Relaxed structures: CaSnO3/K0.5Na0.5SbO3 on GdScO3(001)

Each layer is strained to the substrate's lattice, and an alloy is one ordered cell. In a superlattice, the layers' middles were held while the interfaces relaxed.

A superlattice of the two layers (Ca11K7Na6O72Sb13Sn11), relaxed in r2SCAN:
120
Lattice="5.601 0 0 0 5.601 0 0 0 47.0649" pbc="T T T"
Sb 2.74 2.829 0.002
O 3.927 1.27 0.388
O 4.322 4.027 0.442
Ca 5.536 2.58 1.921
O 0.48 0.24 1.977
O 2.28 2.917 1.965
Ca 2.808 5.365 1.97
O 4.486 3.916 3.531
O 3.886 1.11 3.557
Sn 5.576 0.011 3.953
Sn 2.808 2.798 3.962
O 1.685 4.484 4.315
O 1.114 1.677 4.373
Ca 2.73 0.269 5.914
O 3.373 2.597 5.927
Ca 0.06 3.07 5.925
O 5.027 5.388 5.923
O 1.119 1.673 7.471
O 1.682 4.473 7.471
Sn 0 0 7.895
Sn 2.8 2.8 7.895
O 3.919 1.128 8.319
O 4.482 3.928 8.319
O 0.574 0.209 9.868
Ca 5.538 2.53 9.868
O 2.226 3.01 9.868
Ca 2.864 5.331 9.868
O 3.919 1.128 11.418
O 4.482 3.928 11.418
Sn 0 0 11.842
Sn 2.8 2.8 11.842
O 1.119 1.673 12.266
O 1.682 4.473 12.266
Ca 2.737 0.27 13.816
O 3.375 2.591 13.816
Ca 0.063 3.071 13.816
O 5.027 5.392 13.816
O 1.12 1.667 15.338
O 1.677 4.473 15.365
Sn 5.593 0.009 15.782
Sn 2.799 2.796 15.779
O 3.904 1.116 16.202
O 4.479 3.93 16.226
O 0.549 0.227 17.745
O 2.236 2.978 17.734
Ca 5.53 2.567 17.808
Ca 2.84 5.326 17.763
O 3.93 1.17 19.328
O 4.4 3.97 19.394
Sn 5.596 0.01 19.711
Sn 2.741 2.779 19.718
O 1.548 4.377 20.001
O 1.034 1.717 20.09
K 2.776 0.12 21.688
Ca 0.042 3.043 21.69
O 3.25 2.833 21.776
O 5.311 5.418 21.792
O 1.228 1.594 23.374
O 1.501 4.289 23.494
Sb 5.594 0.023 23.695
Sb 2.834 2.807 23.688
O 4.095 1.297 23.869
O 4.404 4.022 23.997
O 0.253 0.209 25.632
O 2.442 2.71 25.625
K 2.816 5.539 25.635
Na 0.016 2.705 25.669
O 4.348 4.048 27.281
O 4.096 1.294 27.494
Sb 2.793 2.798 27.571
O 1.505 4.301 27.646
Sb 0.002 5.591 27.576
O 1.245 1.546 27.864
K 2.779 0.034 29.52
O 3.104 2.94 29.513
Na 5.56 2.86 29.529
O 5.412 5.339 29.518
O 1.243 1.557 31.174
Sb 0 0 31.462
O 4.088 1.287 31.463
Sb 2.8 2.8 31.462
O 1.513 4.314 31.462
O 4.358 4.044 31.751
O 0.163 0.278 33.413
O 2.522 2.638 33.413
Na 0.052 2.749 33.413
K 2.83 5.572 33.413
O 4.358 4.044 35.074
Sb 0 0 35.363
O 4.088 1.287 35.363
Sb 2.8 2.8 35.363
O 1.513 4.314 35.363
O 1.243 1.557 35.651
K 2.771 0.029 37.313
Na 5.549 2.852 37.313
O 3.079 2.963 37.313
O 5.438 5.323 37.313
O 1.242 1.554 38.97
O 1.515 4.314 39.23
O 4.09 1.288 39.288
Sb 2.796 2.801 39.266
Sb 0.002 5.596 39.263
O 4.358 4.042 39.546
O 0.205 0.241 41.21
Na 0.033 2.725 41.205
O 2.487 2.676 41.21
K 2.824 5.566 41.212
O 4.367 4.05 42.851
O 4.113 1.314 43.062
Sb 0.007 0.008 43.159
Sb 2.823 2.809 43.16
O 1.524 4.306 43.253
O 1.271 1.557 43.436
Na 5.59 2.922 44.967
K 2.79 0.1 45.101
O 3.189 2.88 45.127
O 5.363 5.387 45.073
O 1.091 1.779 46.789
O 1.681 4.475 47.004
Sn 0.003 0.018 47.055
